Relaxed crystal structures

Gd5Ge3C (P63/mcm), relaxed in r2SCAN:
{"group": "P6_3/mcm", "cell": {"a": 8.624, "c": 6.503}, "sites": [["Gd", "4d", "1/3", "2/3", 0], ["Gd", "6g", 0.2209, 0, 0.25], ["Ge", "6g", 0.5891, 0, 0.25], ["C", "2b", 0, 0, 0]]}

GdAl2Ge2 (P-3m1), relaxed in PBE:
{"group": "P-3m1", "cell": {"a": 4.294, "c": 6.705}, "sites": [["Gd", "1a", 0, 0, 0], ["Al", "2d", "1/3", "2/3", 0.6438], ["Ge", "2d", "1/3", "2/3", 0.2594]]}

GdAg2Ge2 (I4/mmm), relaxed in r2SCAN:
{"group": "I4/mmm", "cell": {"a": 4.209, "c": 11.176}, "sites": [["Gd", "2a", 0, 0, 0], ["Ag", "4d", 0, 0.5, 0.25], ["Ge", "4e", 0, 0, 0.3924]]}

GdAg6Ge2 (I4/mmm), relaxed in r2SCAN:
{"group": "I4/mmm", "cell": {"a": 4.183, "c": 19.304}, "sites": [["Gd", "2a", 0, 0, 0], ["Ag", "8g", 0, 0.5, 0.1456], ["Ag", "4e", 0, 0, 0.2491], ["Ge", "4e", 0, 0, 0.4376]]}

GdTl8Ge (Cmcm), relaxed in r2SCAN:
{"group": "Cmcm", "cell": {"a": 4.091, "b": 70.351, "c": 3.992}, "sites": [["Gd", "4c", 0, 0.0236, 0.25], ["Ge", "4c", 0, 0.4883, 0.25], ["Tl", "4c", 0, 0.4457, 0.25], ["Tl", "4c", 0, 0.0772, 0.25], ["Tl", "4c", 0, 0.3947, 0.25], ["Tl", "4c", 0, 0.1315, 0.25], ["Tl", "4c", 0, 0.3416, 0.25], ["Tl", "4c", 0, 0.1842, 0.25], ["Tl", "4c", 0, 0.2897, 0.25], ["Tl", "4c", 0, 0.2368, 0.25]]}

GdPb8Ge (Cmcm), relaxed in r2SCAN:
{"group": "Cmcm", "cell": {"a": 4.465, "b": 69.696, "c": 3.796}, "sites": [["Gd", "4c", 0, 0.0234, 0.25], ["Ge", "4c", 0, 0.4881, 0.25], ["Pb", "4c", 0, 0.4458, 0.25], ["Pb", "4c", 0, 0.0788, 0.25], ["Pb", "4c", 0, 0.3946, 0.25], ["Pb", "4c", 0, 0.132, 0.25], ["Pb", "4c", 0, 0.3422, 0.25], ["Pb", "4c", 0, 0.1848, 0.25], ["Pb", "4c", 0, 0.2893, 0.25], ["Pb", "4c", 0, 0.237, 0.25]]}
